Relaxed surfaces of Zn2Ni2GaAu3 (P4/mmm)

Miller indices refer to the conventional cell with roughly a = 4.1 Å, c = 26.7 Å. A slab's termination, or an adsorbate's site, needn't be the most stable one. Unless it was free, the lattice is the bulk crystal's, which may come from another functional.

A (001) slab (12 Au, 4 Ga, 8 Ni and 8 Zn atoms), relaxed in r2SCAN with the first 18 atoms held:
32
Lattice="4.084 0 0 0 4.084 0 0 0 39.3034" pbc="T T F"
Au 0 0 5.911
Au 2.042 2.042 5.911
Zn 2.042 0 7.663
Zn 0 2.042 7.663
Ni 0 0 9.188
Ni 2.042 2.042 9.185
Ga 2.042 0 10.53
Ga 0 2.042 10.53
Ni 0 0 11.921
Ni 2.042 2.042 11.923
Zn 2.042 0 13.355
Zn 0 2.042 13.355
Ni 0 0 14.788
Ni 2.042 2.042 14.786
Ga 2.042 0 16.179
Ga 0 2.042 16.179
Ni 0 0 17.541
Ni 2.042 2.042 17.538
Zn 2.042 0 19.021
Zn 0 2.042 19.021
Au 0 0 20.772
Au 2.042 2.042 20.837
Au 2.042 0 22.979
Au 0 2.042 22.979
Zn 0 0 24.92
Au 2.042 2.042 24.968
Au 2.042 0 26.962
Au 0 2.042 26.962
Au 2.042 2.042 28.932
Zn 0 0 29.06
Au 2.042 0 30.911
Au 0 2.042 30.911

A (001) slab with H added as an adsorbate (48 Au, 16 Ga, 1 H, 32 Ni and 32 Zn atoms), relaxed in r2SCAN with the first 72 atoms held:
129
Lattice="8.1679 0 0 0 8.1679 0 0 0 39.3034" pbc="T T F"
Au 0 0 5.911
Au 4.084 0 5.911
Au 2.042 2.042 5.911
Au 6.126 2.042 5.911
Au 0 4.084 5.911
Au 4.084 4.084 5.911
Au 2.042 6.126 5.911
Au 6.126 6.126 5.911
Zn 2.042 0 7.663
Zn 6.126 0 7.663
Zn 0 2.042 7.663
Zn 4.084 2.042 7.663
Zn 2.042 4.084 7.663
Zn 6.126 4.084 7.663
Zn 0 6.126 7.663
Zn 4.084 6.126 7.663
Ni 0 0 9.188
Ni 4.084 0 9.188
Ni 2.042 2.042 9.185
Ni 6.126 2.042 9.185
Ni 0 4.084 9.188
Ni 4.084 4.084 9.188
Ni 2.042 6.126 9.185
Ni 6.126 6.126 9.185
Ga 2.042 0 10.53
Ga 6.126 0 10.53
Ga 0 2.042 10.53
Ga 4.084 2.042 10.53
Ga 2.042 4.084 10.53
Ga 6.126 4.084 10.53
Ga 0 6.126 10.53
Ga 4.084 6.126 10.53
Ni 0 0 11.921
Ni 4.084 0 11.921
Ni 2.042 2.042 11.923
Ni 6.126 2.042 11.923
Ni 0 4.084 11.921
Ni 4.084 4.084 11.921
Ni 2.042 6.126 11.923
Ni 6.126 6.126 11.923
Zn 2.042 0 13.355
Zn 6.126 0 13.355
Zn 0 2.042 13.355
Zn 4.084 2.042 13.355
Zn 2.042 4.084 13.355
Zn 6.126 4.084 13.355
Zn 0 6.126 13.355
Zn 4.084 6.126 13.355
Ni 0 0 14.788
Ni 4.084 0 14.788
Ni 2.042 2.042 14.786
Ni 6.126 2.042 14.786
Ni 0 4.084 14.788
Ni 4.084 4.084 14.788
Ni 2.042 6.126 14.786
Ni 6.126 6.126 14.786
Ga 2.042 0 16.179
Ga 6.126 0 16.179
Ga 0 2.042 16.179
Ga 4.084 2.042 16.179
Ga 2.042 4.084 16.179
Ga 6.126 4.084 16.179
Ga 0 6.126 16.179
Ga 4.084 6.126 16.179
Ni 0 0 17.541
Ni 4.084 0 17.541
Ni 2.042 2.042 17.538
Ni 6.126 2.042 17.538
Ni 0 4.084 17.541
Ni 4.084 4.084 17.541
Ni 2.042 6.126 17.538
Ni 6.126 6.126 17.538
Zn 2.038 0 19.022
Zn 6.128 0.001 19.022
Zn 4.084 2.046 19.022
Zn 8.166 2.046 19.024
Zn 2.038 4.086 19.024
Zn 6.127 4.082 19.024
Zn 0.002 6.125 19.024
Zn 4.083 6.124 19.022
Au 0 0.002 20.782
Au 4.08 0.004 20.767
Au 4.082 4.084 20.782
Au 8.163 4.089 20.797
Au 6.137 6.115 20.846
Au 2.034 2.05 20.853
Au 6.127 2.056 20.858
Au 2.028 6.125 20.858
Au 4.085 6.11 22.922
Au 6.141 8.167 22.922
Au 4.086 2.071 22.96
Au 8.156 2.07 23.004
Au 2.014 4.096 23.004
Au 2.013 8.166 22.96
Au 6.141 4.105 23.073
Au 8.147 6.111 23.073
Zn 0.003 0.017 24.909
Zn 4.039 0.045 24.902
Zn 4.067 4.081 24.909
Au 6.092 1.918 24.99
Au 2.072 2.012 24.982
Zn 0.028 4.056 24.953
Au 2.166 6.16 24.99
Au 5.953 6.299 25.021
Au 6.094 4.101 26.787
Au 8.151 6.158 26.787
Au 8.164 2.025 26.941
Au 2.059 4.088 26.941
Au 4.091 2.033 27.021
Au 2.051 8.161 27.021
Au 6.127 0.022 27.187
Au 4.062 6.124 27.187
Au 2.025 2.059 28.947
Au 6.303 5.949 28.934
Au 6.177 2.252 28.96
Au 1.832 6.074 28.96
Zn 4.077 0.007 29.064
Zn 0.068 4.016 29.114
Zn 4.146 4.086 29.112
Zn 8.166 8.106 29.112
Au 4.111 6.139 30.849
Au 6.113 8.141 30.849
Au 0.026 1.93 30.945
Au 4.12 2.008 30.916
Au 2.154 4.058 30.945
Au 2.076 8.131 30.916
Au 6.17 4.018 31.137
Au 0.066 6.082 31.137
H 7.141 5.111 32.15

A (001) slab with H added as an adsorbate (48 Au, 16 Ga, 1 H, 32 Ni and 32 Zn atoms), relaxed in r2SCAN with the first 72 atoms held:
129
Lattice="8.1679 0 0 0 8.1679 0 0 0 39.3034" pbc="T T F"
Au 0 0 5.911
Au 4.084 0 5.911
Au 2.042 2.042 5.911
Au 6.126 2.042 5.911
Au 0 4.084 5.911
Au 4.084 4.084 5.911
Au 2.042 6.126 5.911
Au 6.126 6.126 5.911
Zn 2.042 0 7.663
Zn 6.126 0 7.663
Zn 0 2.042 7.663
Zn 4.084 2.042 7.663
Zn 2.042 4.084 7.663
Zn 6.126 4.084 7.663
Zn 0 6.126 7.663
Zn 4.084 6.126 7.663
Ni 0 0 9.188
Ni 4.084 0 9.188
Ni 2.042 2.042 9.185
Ni 6.126 2.042 9.185
Ni 0 4.084 9.188
Ni 4.084 4.084 9.188
Ni 2.042 6.126 9.185
Ni 6.126 6.126 9.185
Ga 2.042 0 10.53
Ga 6.126 0 10.53
Ga 0 2.042 10.53
Ga 4.084 2.042 10.53
Ga 2.042 4.084 10.53
Ga 6.126 4.084 10.53
Ga 0 6.126 10.53
Ga 4.084 6.126 10.53
Ni 0 0 11.921
Ni 4.084 0 11.921
Ni 2.042 2.042 11.923
Ni 6.126 2.042 11.923
Ni 0 4.084 11.921
Ni 4.084 4.084 11.921
Ni 2.042 6.126 11.923
Ni 6.126 6.126 11.923
Zn 2.042 0 13.355
Zn 6.126 0 13.355
Zn 0 2.042 13.355
Zn 4.084 2.042 13.355
Zn 2.042 4.084 13.355
Zn 6.126 4.084 13.355
Zn 0 6.126 13.355
Zn 4.084 6.126 13.355
Ni 0 0 14.788
Ni 4.084 0 14.788
Ni 2.042 2.042 14.786
Ni 6.126 2.042 14.786
Ni 0 4.084 14.788
Ni 4.084 4.084 14.788
Ni 2.042 6.126 14.786
Ni 6.126 6.126 14.786
Ga 2.042 0 16.179
Ga 6.126 0 16.179
Ga 0 2.042 16.179
Ga 4.084 2.042 16.179
Ga 2.042 4.084 16.179
Ga 6.126 4.084 16.179
Ga 0 6.126 16.179
Ga 4.084 6.126 16.179
Ni 0 0 17.541
Ni 4.084 0 17.541
Ni 2.042 2.042 17.538
Ni 6.126 2.042 17.538
Ni 0 4.084 17.541
Ni 4.084 4.084 17.541
Ni 2.042 6.126 17.538
Ni 6.126 6.126 17.538
Zn 2.027 0 19.024
Zn 6.141 0 19.024
Zn 0 2.042 19.026
Zn 4.084 2.042 19.018
Zn 2.027 4.084 19.024
Zn 6.141 4.084 19.024
Zn 0 6.126 19.029
Zn 4.084 6.126 19.014
Au 4.084 4.095 20.75
Au 4.084 8.157 20.75
Au 0 0.008 20.835
Au 1.997 2.042 20.845
Au 6.171 2.042 20.845
Au 0 4.076 20.835
Au 2.029 6.126 20.853
Au 6.139 6.126 20.853
Au 4.084 2.042 22.778
Au 4.084 6.126 22.909
Au 2.006 0.041 23.021
Au 6.162 0.041 23.021
Au 2.006 4.043 23.021
Au 6.162 4.043 23.021
Au 0 6.126 22.983
Au 0 2.042 23.297
Zn 4.084 4.223 24.905
Zn 4.084 8.029 24.905
Zn 0 4.242 24.951
Au 2.084 6.126 24.997
Au 6.083 6.126 24.997
Zn 0 8.01 24.951
Au 2.494 2.042 25.062
Au 5.674 2.042 25.062
Au 0 2.042 26.407
Au 2.06 0.026 26.996
Au 6.108 0.026 26.996
Au 2.06 4.058 26.996
Au 6.108 4.058 26.996
Au 0 6.126 27.003
Au 4.084 6.126 27.072
Au 4.084 2.042 27.535
Au 1.526 2.042 28.905
Au 6.642 2.042 28.905
Au 2.01 6.126 28.996
Au 6.157 6.126 28.996
Zn 4.084 4.147 29.134
Zn 4.084 8.105 29.134
Zn 0 4.21 29.178
Zn 0 8.042 29.178
Au 4.084 2.042 30.807
Au 2.099 0.041 30.948
Au 6.069 0.041 30.948
Au 2.099 4.043 30.948
Au 6.069 4.043 30.948
Au 0 6.126 31.037
Au 4.084 6.126 30.988
Au 0 2.042 31.298
H 0 2.042 32.887

A (001) slab with O added as an adsorbate (48 Au, 16 Ga, 32 Ni, 1 O and 32 Zn atoms), relaxed in r2SCAN with the first 72 atoms held:
129
Lattice="8.1679 0 0 0 8.1679 0 0 0 39.3034" pbc="T T F"
Au 0 0 5.911
Au 4.084 0 5.911
Au 2.042 2.042 5.911
Au 6.126 2.042 5.911
Au 0 4.084 5.911
Au 4.084 4.084 5.911
Au 2.042 6.126 5.911
Au 6.126 6.126 5.911
Zn 2.042 0 7.663
Zn 6.126 0 7.663
Zn 0 2.042 7.663
Zn 4.084 2.042 7.663
Zn 2.042 4.084 7.663
Zn 6.126 4.084 7.663
Zn 0 6.126 7.663
Zn 4.084 6.126 7.663
Ni 0 0 9.188
Ni 4.084 0 9.188
Ni 2.042 2.042 9.185
Ni 6.126 2.042 9.185
Ni 0 4.084 9.188
Ni 4.084 4.084 9.188
Ni 2.042 6.126 9.185
Ni 6.126 6.126 9.185
Ga 2.042 0 10.53
Ga 6.126 0 10.53
Ga 0 2.042 10.53
Ga 4.084 2.042 10.53
Ga 2.042 4.084 10.53
Ga 6.126 4.084 10.53
Ga 0 6.126 10.53
Ga 4.084 6.126 10.53
Ni 0 0 11.921
Ni 4.084 0 11.921
Ni 2.042 2.042 11.923
Ni 6.126 2.042 11.923
Ni 0 4.084 11.921
Ni 4.084 4.084 11.921
Ni 2.042 6.126 11.923
Ni 6.126 6.126 11.923
Zn 2.042 0 13.355
Zn 6.126 0 13.355
Zn 0 2.042 13.355
Zn 4.084 2.042 13.355
Zn 2.042 4.084 13.355
Zn 6.126 4.084 13.355
Zn 0 6.126 13.355
Zn 4.084 6.126 13.355
Ni 0 0 14.788
Ni 4.084 0 14.788
Ni 2.042 2.042 14.786
Ni 6.126 2.042 14.786
Ni 0 4.084 14.788
Ni 4.084 4.084 14.788
Ni 2.042 6.126 14.786
Ni 6.126 6.126 14.786
Ga 2.042 0 16.179
Ga 6.126 0 16.179
Ga 0 2.042 16.179
Ga 4.084 2.042 16.179
Ga 2.042 4.084 16.179
Ga 6.126 4.084 16.179
Ga 0 6.126 16.179
Ga 4.084 6.126 16.179
Ni 0 0 17.541
Ni 4.084 0 17.541
Ni 2.042 2.042 17.538
Ni 6.126 2.042 17.538
Ni 0 4.084 17.541
Ni 4.084 4.084 17.541
Ni 2.042 6.126 17.538
Ni 6.126 6.126 17.538
Zn 2.043 0.001 19.023
Zn 6.124 0.001 19.023
Zn 0 2.043 19.023
Zn 4.084 2.042 19.022
Zn 2.042 4.086 19.021
Zn 6.126 4.086 19.021
Zn 0 6.129 19.023
Zn 4.084 6.131 19.023
Au 0 0.003 20.781
Au 4.084 0.005 20.794
Au 2.046 2.042 20.845
Au 6.122 2.042 20.845
Au 0 4.091 20.776
Au 4.084 4.091 20.78
Au 2.047 6.138 20.855
Au 6.121 6.138 20.855
Au 2.043 0.018 23.017
Au 6.125 0.018 23.017
Au 0 2.038 22.964
Au 4.084 2.047 22.995
Au 2.041 4.101 22.953
Au 6.127 4.101 22.953
Au 0 6.152 22.98
Au 4.084 6.155 23.012
Zn 0 0.011 24.94
Zn 4.084 0.019 24.929
Zn 0 4.088 24.928
Zn 4.084 4.098 24.913
Au 2.019 2.12 24.982
Au 6.149 2.12 24.982
Au 2.014 6.096 24.99
Au 6.154 6.096 24.99
Au 2.057 0.024 26.946
Au 6.111 0.024 26.946
Au 4.084 6.128 26.946
Au 0 2.032 27.002
Au 4.084 2.065 26.965
Au 0 6.127 27.01
Au 2.039 4.09 27.065
Au 6.129 4.09 27.065
Zn 4.084 0.079 28.78
Zn 4.084 4.068 28.796
Zn 0 4.051 28.86
Zn 0 8.126 28.878
Au 2.056 6.178 29.048
Au 6.112 6.178 29.048
Au 1.936 1.972 29.122
Au 6.232 1.972 29.122
Au 4.084 1.557 30.939
Au 2.67 4.124 30.944
Au 5.497 4.124 30.944
Au 4.084 6.82 30.91
Au 0 5.539 30.968
Au 1.559 7.983 31.1
Au 6.609 7.983 31.1
Au 0 2.866 31.151
O 0 0.943 32.028

A (001) slab with O added as an adsorbate (48 Au, 16 Ga, 32 Ni, 1 O and 32 Zn atoms), relaxed in r2SCAN with the first 72 atoms held:
129
Lattice="8.1679 0 0 0 8.1679 0 0 0 39.3034" pbc="T T F"
Au 0 0 5.911
Au 4.084 0 5.911
Au 2.042 2.042 5.911
Au 6.126 2.042 5.911
Au 0 4.084 5.911
Au 4.084 4.084 5.911
Au 2.042 6.126 5.911
Au 6.126 6.126 5.911
Zn 2.042 0 7.663
Zn 6.126 0 7.663
Zn 0 2.042 7.663
Zn 4.084 2.042 7.663
Zn 2.042 4.084 7.663
Zn 6.126 4.084 7.663
Zn 0 6.126 7.663
Zn 4.084 6.126 7.663
Ni 0 0 9.188
Ni 4.084 0 9.188
Ni 2.042 2.042 9.185
Ni 6.126 2.042 9.185
Ni 0 4.084 9.188
Ni 4.084 4.084 9.188
Ni 2.042 6.126 9.185
Ni 6.126 6.126 9.185
Ga 2.042 0 10.53
Ga 6.126 0 10.53
Ga 0 2.042 10.53
Ga 4.084 2.042 10.53
Ga 2.042 4.084 10.53
Ga 6.126 4.084 10.53
Ga 0 6.126 10.53
Ga 4.084 6.126 10.53
Ni 0 0 11.921
Ni 4.084 0 11.921
Ni 2.042 2.042 11.923
Ni 6.126 2.042 11.923
Ni 0 4.084 11.921
Ni 4.084 4.084 11.921
Ni 2.042 6.126 11.923
Ni 6.126 6.126 11.923
Zn 2.042 0 13.355
Zn 6.126 0 13.355
Zn 0 2.042 13.355
Zn 4.084 2.042 13.355
Zn 2.042 4.084 13.355
Zn 6.126 4.084 13.355
Zn 0 6.126 13.355
Zn 4.084 6.126 13.355
Ni 0 0 14.788
Ni 4.084 0 14.788
Ni 2.042 2.042 14.786
Ni 6.126 2.042 14.786
Ni 0 4.084 14.788
Ni 4.084 4.084 14.788
Ni 2.042 6.126 14.786
Ni 6.126 6.126 14.786
Ga 2.042 0 16.179
Ga 6.126 0 16.179
Ga 0 2.042 16.179
Ga 4.084 2.042 16.179
Ga 2.042 4.084 16.179
Ga 6.126 4.084 16.179
Ga 0 6.126 16.179
Ga 4.084 6.126 16.179
Ni 0 0 17.541
Ni 4.084 0 17.541
Ni 2.042 2.042 17.538
Ni 6.126 2.042 17.538
Ni 0 4.084 17.541
Ni 4.084 4.084 17.541
Ni 2.042 6.126 17.538
Ni 6.126 6.126 17.538
Zn 2.038 0 19.025
Zn 6.13 0 19.025
Zn 0 2.038 19.025
Zn 4.084 2.039 19.019
Zn 2.039 4.084 19.019
Zn 6.129 4.084 19.019
Zn 0 6.13 19.025
Zn 4.084 6.129 19.019
Au 0 0 20.794
Au 4.084 0 20.775
Au 0 4.084 20.775
Au 4.084 4.084 20.763
Au 2.038 2.038 20.852
Au 6.13 2.038 20.852
Au 2.038 6.13 20.852
Au 6.13 6.13 20.852
Au 4.084 2.015 22.941
Au 2.015 4.084 22.941
Au 6.153 4.084 22.941
Au 4.084 6.153 22.941
Au 2.016 0 23.029
Au 6.151 0 23.029
Au 0 2.016 23.029
Au 0 6.151 23.029
Zn 4.084 0 24.914
Zn 0 4.084 24.914
Zn 4.084 4.084 24.91
Zn 0 0 24.969
Au 2.13 2.13 24.987
Au 6.038 2.13 24.987
Au 2.13 6.038 24.987
Au 6.038 6.038 24.987
Au 2.074 0 26.856
Au 6.094 0 26.856
Au 0 2.074 26.856
Au 0 6.094 26.856
Au 4.084 2.058 27.115
Au 2.058 4.084 27.115
Au 6.11 4.084 27.115
Au 4.084 6.11 27.115
Zn 4.084 0 29.034
Au 1.882 1.882 28.957
Au 6.286 1.882 28.957
Zn 0 4.084 29.034
Zn 4.084 4.084 29.025
Au 1.882 6.286 28.957
Au 6.286 6.286 28.957
Zn 0 0 29.394
Au 4.084 2.147 30.901
Au 2.147 4.084 30.901
Au 6.021 4.084 30.901
Au 4.084 6.021 30.901
Au 2.362 0 31.027
Au 5.806 0 31.027
Au 0 2.362 31.027
Au 0 5.806 31.027
O 0 0 31.388

A (001) slab (48 Au, 16 Ga, 32 Ni and 32 Zn atoms), relaxed in r2SCAN with the first 72 atoms held:
128
Lattice="8.1679 0 0 0 8.1679 0 0 0 39.3034" pbc="T T F"
Au 0 0 5.911
Au 4.084 0 5.911
Au 2.042 2.042 5.911
Au 6.126 2.042 5.911
Au 0 4.084 5.911
Au 4.084 4.084 5.911
Au 2.042 6.126 5.911
Au 6.126 6.126 5.911
Zn 2.042 0 7.663
Zn 6.126 0 7.663
Zn 0 2.042 7.663
Zn 4.084 2.042 7.663
Zn 2.042 4.084 7.663
Zn 6.126 4.084 7.663
Zn 0 6.126 7.663
Zn 4.084 6.126 7.663
Ni 0 0 9.188
Ni 4.084 0 9.188
Ni 2.042 2.042 9.185
Ni 6.126 2.042 9.185
Ni 0 4.084 9.188
Ni 4.084 4.084 9.188
Ni 2.042 6.126 9.185
Ni 6.126 6.126 9.185
Ga 2.042 0 10.53
Ga 6.126 0 10.53
Ga 0 2.042 10.53
Ga 4.084 2.042 10.53
Ga 2.042 4.084 10.53
Ga 6.126 4.084 10.53
Ga 0 6.126 10.53
Ga 4.084 6.126 10.53
Ni 0 0 11.921
Ni 4.084 0 11.921
Ni 2.042 2.042 11.923
Ni 6.126 2.042 11.923
Ni 0 4.084 11.921
Ni 4.084 4.084 11.921
Ni 2.042 6.126 11.923
Ni 6.126 6.126 11.923
Zn 2.042 0 13.355
Zn 6.126 0 13.355
Zn 0 2.042 13.355
Zn 4.084 2.042 13.355
Zn 2.042 4.084 13.355
Zn 6.126 4.084 13.355
Zn 0 6.126 13.355
Zn 4.084 6.126 13.355
Ni 0 0 14.788
Ni 4.084 0 14.788
Ni 2.042 2.042 14.786
Ni 6.126 2.042 14.786
Ni 0 4.084 14.788
Ni 4.084 4.084 14.788
Ni 2.042 6.126 14.786
Ni 6.126 6.126 14.786
Ga 2.042 0 16.179
Ga 6.126 0 16.179
Ga 0 2.042 16.179
Ga 4.084 2.042 16.179
Ga 2.042 4.084 16.179
Ga 6.126 4.084 16.179
Ga 0 6.126 16.179
Ga 4.084 6.126 16.179
Ni 0 0 17.541
Ni 4.084 0 17.541
Ni 2.042 2.042 17.538
Ni 6.126 2.042 17.538
Ni 0 4.084 17.541
Ni 4.084 4.084 17.541
Ni 2.042 6.126 17.538
Ni 6.126 6.126 17.538
Zn 2.042 0.001 19.026
Zn 6.125 0.001 19.026
Zn 0 2.043 19.026
Zn 4.084 2.043 19.026
Zn 2.042 4.085 19.025
Zn 6.126 4.085 19.025
Zn 0 6.127 19.026
Zn 4.084 6.127 19.026
Au 0 0.002 20.787
Au 4.084 0.002 20.79
Au 0 4.086 20.787
Au 4.084 4.086 20.788
Au 2.043 2.043 20.86
Au 6.125 2.043 20.86
Au 2.043 6.129 20.859
Au 6.125 6.129 20.859
Au 2.046 0.002 22.996
Au 6.122 0.002 22.996
Au 0 2.04 22.989
Au 4.084 2.047 22.996
Au 2.04 4.086 22.988
Au 6.128 4.086 22.988
Au 0 6.132 22.987
Au 4.084 6.127 22.997
Zn 0 0.003 24.932
Zn 4.084 0.004 24.933
Zn 0 4.088 24.93
Zn 4.084 4.088 24.932
Au 2.038 2.049 24.996
Au 6.13 2.049 24.996
Au 2.036 6.123 24.996
Au 6.132 6.123 24.996
Au 2.044 0.002 27
Au 6.124 0.002 27
Au 0 2.042 27.006
Au 4.084 2.047 26.999
Au 2.041 4.086 27.006
Au 6.127 4.086 27.006
Au 0 6.13 27.008
Au 4.084 6.128 26.999
Zn 0 0.005 28.822
Zn 4.084 0.002 28.823
Zn 0 4.084 28.826
Zn 4.084 4.088 28.826
Au 2.046 2.043 29.092
Au 6.122 2.043 29.092
Au 2.04 6.127 29.092
Au 6.128 6.127 29.092
Au 4.084 1.407 31.001
Au 0 2.662 31.001
Au 2.671 4.083 31.002
Au 5.497 4.083 31.002
Au 0 5.486 31.004
Au 4.084 6.748 30.995
Au 1.411 8.167 30.998
Au 6.757 8.167 30.998

A (001) slab with H added as an adsorbate (48 Au, 16 Ga, 1 H, 32 Ni and 32 Zn atoms), relaxed in r2SCAN with the first 72 atoms held:
129
Lattice="8.1679 0 0 0 8.1679 0 0 0 39.3034" pbc="T T F"
Au 0 0 5.911
Au 4.084 0 5.911
Au 2.042 2.042 5.911
Au 6.126 2.042 5.911
Au 0 4.084 5.911
Au 4.084 4.084 5.911
Au 2.042 6.126 5.911
Au 6.126 6.126 5.911
Zn 2.042 0 7.663
Zn 6.126 0 7.663
Zn 0 2.042 7.663
Zn 4.084 2.042 7.663
Zn 2.042 4.084 7.663
Zn 6.126 4.084 7.663
Zn 0 6.126 7.663
Zn 4.084 6.126 7.663
Ni 0 0 9.188
Ni 4.084 0 9.188
Ni 2.042 2.042 9.185
Ni 6.126 2.042 9.185
Ni 0 4.084 9.188
Ni 4.084 4.084 9.188
Ni 2.042 6.126 9.185
Ni 6.126 6.126 9.185
Ga 2.042 0 10.53
Ga 6.126 0 10.53
Ga 0 2.042 10.53
Ga 4.084 2.042 10.53
Ga 2.042 4.084 10.53
Ga 6.126 4.084 10.53
Ga 0 6.126 10.53
Ga 4.084 6.126 10.53
Ni 0 0 11.921
Ni 4.084 0 11.921
Ni 2.042 2.042 11.923
Ni 6.126 2.042 11.923
Ni 0 4.084 11.921
Ni 4.084 4.084 11.921
Ni 2.042 6.126 11.923
Ni 6.126 6.126 11.923
Zn 2.042 0 13.355
Zn 6.126 0 13.355
Zn 0 2.042 13.355
Zn 4.084 2.042 13.355
Zn 2.042 4.084 13.355
Zn 6.126 4.084 13.355
Zn 0 6.126 13.355
Zn 4.084 6.126 13.355
Ni 0 0 14.788
Ni 4.084 0 14.788
Ni 2.042 2.042 14.786
Ni 6.126 2.042 14.786
Ni 0 4.084 14.788
Ni 4.084 4.084 14.788
Ni 2.042 6.126 14.786
Ni 6.126 6.126 14.786
Ga 2.042 0 16.179
Ga 6.126 0 16.179
Ga 0 2.042 16.179
Ga 4.084 2.042 16.179
Ga 2.042 4.084 16.179
Ga 6.126 4.084 16.179
Ga 0 6.126 16.179
Ga 4.084 6.126 16.179
Ni 0 0 17.541
Ni 4.084 0 17.541
Ni 2.042 2.042 17.538
Ni 6.126 2.042 17.538
Ni 0 4.084 17.541
Ni 4.084 4.084 17.541
Ni 2.042 6.126 17.538
Ni 6.126 6.126 17.538
Zn 2.041 -0.001 19.023
Zn 6.127 -0.001 19.022
Zn 0.001 2.04 19.022
Zn 4.086 2.046 19.024
Zn 2.048 4.083 19.023
Zn 6.123 4.083 19.025
Zn 0.001 6.127 19.022
Zn 4.086 6.12 19.024
Au 0.005 4.081 20.773
Au 4.088 4.081 20.801
Au 0.001 8.165 20.777
Au 4.088 8.166 20.771
Au 2.054 2.045 20.853
Au 6.123 2.041 20.859
Au 2.054 6.118 20.853
Au 6.123 6.122 20.859
Au 0.013 2.038 22.947
Au 0.013 6.116 22.948
Au 4.093 2.034 23.023
Au 2.066 4.076 23.013
Au 6.128 4.076 22.99
Au 4.093 6.119 23.022
Au 2.07 8.16 22.96
Au 6.119 8.16 22.985
Zn 0.019 4.074 24.919
Zn 4.104 4.074 24.922
Zn 0.018 8.158 24.901
Zn 4.104 8.158 24.932
Au 1.994 1.995 24.993
Au 6.201 2.034 24.987
Au 6.2 6.114 24.987
Au 1.995 6.153 24.992
Au 4.11 2.052 26.925
Au 4.11 6.092 26.927
Au 2.041 4.072 26.957
Au 6.156 4.072 27
Au 2.097 8.156 27.023
Au 6.168 8.156 26.979
Au 0.018 2.021 27.058
Au 0.018 6.121 27.056
Zn 0.026 4.071 28.817
Zn 4.07 4.071 28.779
Zn 4.164 8.155 28.796
Zn 0.09 8.154 28.853
Au 2.127 2 29.075
Au 6.12 2.015 29.079
Au 2.126 6.143 29.076
Au 6.122 6.129 29.08
Au 5.477 4.072 30.947
Au 4.208 1.44 31.038
Au 0.042 2.651 30.969
Au 2.641 4.071 30.96
Au 0.042 5.488 30.969
Au 4.209 6.702 31.039
Au 6.84 8.156 30.997
Au 1.423 8.155 31.113
H 3.233 8.154 31.75

A (001) slab with H added as an adsorbate (48 Au, 16 Ga, 1 H, 32 Ni and 32 Zn atoms), relaxed in r2SCAN with the first 72 atoms held:
129
Lattice="8.1679 0 0 0 8.1679 0 0 0 39.3034" pbc="T T F"
Au 0 0 5.911
Au 4.084 0 5.911
Au 2.042 2.042 5.911
Au 6.126 2.042 5.911
Au 0 4.084 5.911
Au 4.084 4.084 5.911
Au 2.042 6.126 5.911
Au 6.126 6.126 5.911
Zn 2.042 0 7.663
Zn 6.126 0 7.663
Zn 0 2.042 7.663
Zn 4.084 2.042 7.663
Zn 2.042 4.084 7.663
Zn 6.126 4.084 7.663
Zn 0 6.126 7.663
Zn 4.084 6.126 7.663
Ni 0 0 9.188
Ni 4.084 0 9.188
Ni 2.042 2.042 9.185
Ni 6.126 2.042 9.185
Ni 0 4.084 9.188
Ni 4.084 4.084 9.188
Ni 2.042 6.126 9.185
Ni 6.126 6.126 9.185
Ga 2.042 0 10.53
Ga 6.126 0 10.53
Ga 0 2.042 10.53
Ga 4.084 2.042 10.53
Ga 2.042 4.084 10.53
Ga 6.126 4.084 10.53
Ga 0 6.126 10.53
Ga 4.084 6.126 10.53
Ni 0 0 11.921
Ni 4.084 0 11.921
Ni 2.042 2.042 11.923
Ni 6.126 2.042 11.923
Ni 0 4.084 11.921
Ni 4.084 4.084 11.921
Ni 2.042 6.126 11.923
Ni 6.126 6.126 11.923
Zn 2.042 0 13.355
Zn 6.126 0 13.355
Zn 0 2.042 13.355
Zn 4.084 2.042 13.355
Zn 2.042 4.084 13.355
Zn 6.126 4.084 13.355
Zn 0 6.126 13.355
Zn 4.084 6.126 13.355
Ni 0 0 14.788
Ni 4.084 0 14.788
Ni 2.042 2.042 14.786
Ni 6.126 2.042 14.786
Ni 0 4.084 14.788
Ni 4.084 4.084 14.788
Ni 2.042 6.126 14.786
Ni 6.126 6.126 14.786
Ga 2.042 0 16.179
Ga 6.126 0 16.179
Ga 0 2.042 16.179
Ga 4.084 2.042 16.179
Ga 2.042 4.084 16.179
Ga 6.126 4.084 16.179
Ga 0 6.126 16.179
Ga 4.084 6.126 16.179
Ni 0 0 17.541
Ni 4.084 0 17.541
Ni 2.042 2.042 17.538
Ni 6.126 2.042 17.538
Ni 0 4.084 17.541
Ni 4.084 4.084 17.541
Ni 2.042 6.126 17.538
Ni 6.126 6.126 17.538
Zn 2.045 0.003 19.023
Zn 6.122 0.001 19.024
Zn 4.084 2.038 19.025
Zn 8.166 2.041 19.022
Zn 2.039 4.085 19.021
Zn 6.126 4.084 19.023
Zn 4.082 6.131 19.022
Zn 8.164 6.125 19.023
Au 4.079 0 20.801
Au 8.166 0.002 20.782
Au 4.079 4.087 20.772
Au 8.163 4.083 20.777
Au 2.039 6.139 20.848
Au 2.037 2.035 20.854
Au 6.126 2.035 20.857
Au 6.116 6.134 20.852
Au 2.029 4.088 22.938
Au 6.117 4.092 22.948
Au 6.119 0.003 23.008
Au 4.068 2.035 22.972
Au 8.165 2.028 22.999
Au 4.064 6.142 23.006
Au 8.164 6.145 22.97
Au 2.027 8.165 23.046
Zn 4.066 0.011 24.924
Zn 8.147 0.009 24.94
Zn 4.076 4.093 24.913
Zn 8.146 4.09 24.905
Au 2.05 2.125 24.994
Au 6.083 2.092 24.975
Au 2.006 6.025 25.008
Au 6.143 6.101 24.981
Au 2.03 0.003 26.922
Au 6.072 0.021 26.94
Au 4.037 2.061 27.017
Au 8.137 2.066 26.953
Au 6.121 4.11 27.003
Au 4.077 6.122 26.963
Au 0.009 6.16 27.017
Au 2.012 4.061 27.125
Zn 8.099 0.05 28.794
Zn 4.113 4.137 28.82
Zn 4.039 8.159 28.789
Zn 8.134 4.153 28.873
Au 6.039 2.101 29.036
Au 1.904 1.948 29.124
Au 2.06 6.17 29.091
Au 6.231 6.196 29.082
Au 4.151 6.715 30.948
Au 6.567 0.178 30.979
Au 3.959 1.387 30.968
Au 8.056 2.702 31.007
Au 2.729 4.04 30.965
Au 5.556 4.17 30.991
Au 1.265 0.065 31.056
Au 0.099 5.44 31.168
H 0.663 6.927 32.037
